Relaxed surfaces of Nd5NSe4 (P-1)

Miller indices refer to the conventional cell with roughly a = 7.2 Å, b = 8.2 Å, c = 9.2 Å, alpha = 76.2°, beta = 74.2°, gamma = 72.9°. A slab's termination, or an adsorbate's site, needn't be the most stable one. Unless it was free, the lattice is the bulk crystal's, which may come from another functional.

A (110) slab (4 N, 20 Nd and 16 Se atoms), relaxed in r2SCAN:
40
Lattice="9.2011 0 0 -0.0403 9.2084 0 0 0 24.9353" pbc="T T F"
Se 1.645 0.474 7.83
Se 7.099 2.351 7.823
Se 8.897 5.979 7.795
Se 5.206 7.87 8.032
Nd 4.168 1.872 8.225
Nd 2.588 6.456 8.215
Nd 8.033 8.823 8.216
Nd 5.967 5.025 8.315
N 3.578 4.223 8.4
Nd 0.783 3.283 8.495
Nd 1.561 0.838 10.911
Nd 7.479 2.407 10.898
Nd 3.13 4.123 10.899
Nd 9.059 5.673 10.876
Se 4.484 1.467 11.035
N 0.697 3.257 11.045
Se 2.476 7.05 11.013
Se 8.08 8.679 11.04
Se 6.127 5.069 11.121
Nd 5.268 7.873 11.411
Nd 0.711 3.276 13.525
Se 9.053 6.081 13.814
Se 1.536 0.474 13.9
Se 7.1 2.47 13.895
Se 3.503 4.099 13.922
N 5.282 7.892 13.89
Nd 4.458 1.103 14.024
Nd 2.849 7.026 14.036
Nd 7.701 8.743 14.038
Nd 6.121 5.477 14.059
Nd 5.196 7.867 16.441
N 2.401 6.926 16.536
Nd 0.012 6.125 16.62
Nd 1.851 0.069 16.71
Nd 7.147 2.327 16.719
Nd 3.391 4.693 16.72
Se 0.773 3.279 16.903
Se 4.374 1.467 17.105
Se 6.283 5.17 17.141
Se 8.081 8.798 17.112

A (110) slab (4 N, 20 Nd and 16 Se atoms), relaxed in r2SCAN:
40
Lattice="9.2011 0 0 -0.0403 9.2084 0 0 0 24.7851" pbc="T T F"
Se 6.063 5.043 7.695
Se 4.143 1.353 7.794
Se 2.355 6.952 7.801
Se 0.481 3.278 7.934
Nd 1.111 0.393 8.18
Nd 7.003 2.068 8.226
Nd 8.673 6.326 8.167
Nd 5.407 7.911 8.181
N 7.88 8.755 8.326
Nd 3.287 4.156 8.429
Nd 5.752 5.052 10.784
Nd 7.874 8.781 10.793
Nd 4.163 1.754 10.886
N 3.276 4.164 10.902
Nd 2.436 6.591 10.882
Se 1.55 0.395 10.981
Se 7.098 2.395 11.044
Se 8.72 5.935 10.978
Se 5.059 7.968 10.995
Nd 0.829 3.292 11.205
Nd 3.157 4.141 13.58
Se 6.089 5.038 13.741
Se 4.467 1.498 13.807
Se 2.436 7.038 13.804
Se 8.088 8.673 13.79
Nd 1.55 0.842 13.904
N 0.71 3.268 13.883
Nd 9.024 5.679 13.9
Nd 7.435 2.381 14.001
Nd 5.273 7.86 13.992
Nd 0.699 3.277 16.356
N 5.267 7.887 16.459
Nd 4.514 1.107 16.618
Nd 6.184 5.365 16.559
Nd 2.875 7.039 16.605
Nd 7.739 8.73 16.604
Se 3.505 4.155 16.851
Se 1.631 0.48 16.984
Se 9.044 6.08 16.991
Se 7.124 2.39 17.09

A (-121) slab (8 N, 40 Nd and 32 Se atoms), relaxed in r2SCAN:
80
Lattice="12.8683 0 0 0.257 13.1517 0 0 0 24.9739" pbc="T T F"
Se 12.281 4.523 7.828
Se 4.711 7.075 7.803
Se 0.871 8.484 7.844
Se 6.028 11.283 7.818
Se 8.408 5.866 7.879
Se 9.812 9.936 7.874
Se 10.985 0.695 8.034
Se 2.248 12.52 8.052
Nd 1.141 2.159 8.257
Nd 9.364 3.138 8.295
Nd 5.744 4.178 8.287
Nd 2.181 5.619 8.251
Nd 3.527 9.806 8.261
Nd 12.444 11.123 8.276
Nd 8.44 12.839 8.276
Nd 4.672 0.968 8.356
N 7.136 1.98 8.399
N 3.322 3.234 8.372
Nd 11.067 7.232 8.458
Nd 7.27 8.558 8.472
Nd 7.081 1.948 10.925
Nd 3.389 3.233 10.891
Nd 12.246 4.918 10.881
Nd 8.642 6.251 10.931
Nd 4.972 7.427 10.875
Nd 0.494 8.347 10.894
Nd 9.761 9.499 10.916
Nd 6.119 10.854 10.9
N 11.08 7.192 10.961
N 7.278 8.531 10.963
Se 0.649 2.092 11.081
Se 9.704 3.365 11.112
Se 5.992 4.683 11.074
Se 2.213 5.957 11.05
Se 3.263 9.864 11.096
Se 12.363 11.139 11.103
Se 8.66 12.395 11.093
Se 4.53 0.484 11.16
Nd 10.971 0.684 11.483
Nd 2.079 12.557 11.466
Nd 11.066 7.22 13.49
Nd 7.346 8.498 13.508
Se 4.638 7.42 13.814
Se 6.956 1.947 13.924
Se 3.177 3.22 13.9
Se 12.333 4.539 13.862
Se 8.52 5.811 13.893
Se 0.766 8.661 13.881
Se 9.931 9.916 13.871
Se 6.163 11.191 13.878
N 10.957 0.712 14.013
Nd 0.526 1.653 14.043
Nd 2.087 5.956 14.049
N 2.148 12.525 14.011
Nd 4.197 0.476 14.099
Nd 9.79 2.986 14.093
Nd 5.779 4.67 14.083
Nd 3.306 10.201 14.074
Nd 12.533 11.557 14.058
Nd 8.931 12.709 14.08
Nd 10.969 0.671 16.516
Nd 2.155 12.498 16.502
N 5.846 4.669 16.602
N 2.032 5.924 16.575
Nd 4.496 6.936 16.618
Nd 6.987 2.285 16.722
Nd 3.424 3.726 16.687
Nd 12.673 4.765 16.679
Nd 8.027 5.745 16.717
Nd 0.985 8.216 16.698
Nd 9.85 9.933 16.698
Nd 5.898 11.25 16.713
Se 11.051 7.208 16.94
Se 7.177 8.536 16.922
Se 0.76 2.038 17.095
Se 9.756 3.381 17.146
Se 12.481 11.12 17.1
Se 8.554 12.572 17.13
Se 4.458 0.829 17.171
Se 3.397 9.773 17.156

A (103) slab (8 N, 40 Nd and 32 Se atoms), relaxed in r2SCAN:
80
Lattice="8.259 0 0 -4.1124 20.5675 0 0 0 24.8364" pbc="T T F"
Se 7.392 0.907 7.729
Se -0.877 4.926 7.796
Se 3.261 5.027 7.783
Se 3.269 13.069 7.849
Se -0.852 13.191 7.803
Se 3.292 9.058 7.937
Se -0.849 17.343 7.914
Se 3.27 17.44 7.874
Nd 5.008 2.686 8.128
Nd 0.992 7.196 8.245
Nd 5.63 7.262 8.213
Nd -3.012 15.231 8.198
Nd 1.036 19.578 8.207
Nd -2.629 19.729 8.158
N 3.391 0.752 8.302
Nd 1.004 10.938 8.27
Nd 5.589 10.912 8.27
Nd 1.325 2.85 8.409
N -0.865 9.012 8.383
Nd 1.265 15.25 8.492
Nd 3.067 1.049 10.768
Nd 7.722 1.056 10.833
Nd -0.567 4.716 10.849
Nd 3.075 4.7 10.827
N 1.254 2.9 10.93
Se 5.393 2.867 10.939
Nd -0.878 9.088 10.867
Nd -0.577 13.409 10.904
Nd 3.064 13.431 10.894
Nd 3.057 17.075 10.914
Se 5.398 6.832 11.016
Se -2.865 15.261 11.019
N 1.242 15.269 10.978
Se -2.848 19.21 10.956
Se 1.271 19.476 11.003
Se 1.276 7.034 11.065
Se 1.293 11.093 11.1
Se 5.358 11.295 11.071
Nd -0.586 17.119 11.223
Nd 3.428 9.039 11.349
Nd 1.242 2.868 13.487
Nd 1.144 15.356 13.614
Se 3.377 0.815 13.736
Se 7.571 0.612 13.765
Se 3.394 4.873 13.772
Se -0.728 5.076 13.821
Se -0.714 12.999 13.834
Se 3.422 17.214 13.818
Se -0.724 9.041 13.898
N 3.416 9.008 13.906
Se 3.405 13.265 13.881
Nd -2.5 15.4 13.922
N -0.685 17.206 13.859
Nd -2.506 19.044 13.943
Nd 1.135 19.066 13.933
Nd 5.548 2.82 13.969
Nd 1.595 7.207 14.009
Nd 5.237 7.192 13.988
Nd 5.206 10.851 14.004
Nd 1.603 10.859 14.069
Nd -0.708 17.225 16.344
Nd 3.345 9.057 16.427
N 5.535 2.895 16.454
N 1.279 11.156 16.535
Nd 3.666 0.97 16.566
Nd 7.34 0.996 16.566
Nd 7.299 4.645 16.623
Nd 3.678 4.712 16.592
Nd -0.478 12.897 16.629
Nd 3.569 17.244 16.639
Nd -0.339 9.221 16.708
Nd 3.186 12.746 16.679
Se 1.378 2.849 16.9
Se 1.406 15.132 16.923
Se 5.546 6.981 17.041
Se -2.713 15.035 16.962
Se 1.409 19.284 17.033
Se -2.711 19.406 16.987
Se 1.408 6.88 17.054
Se 5.536 11 17.108
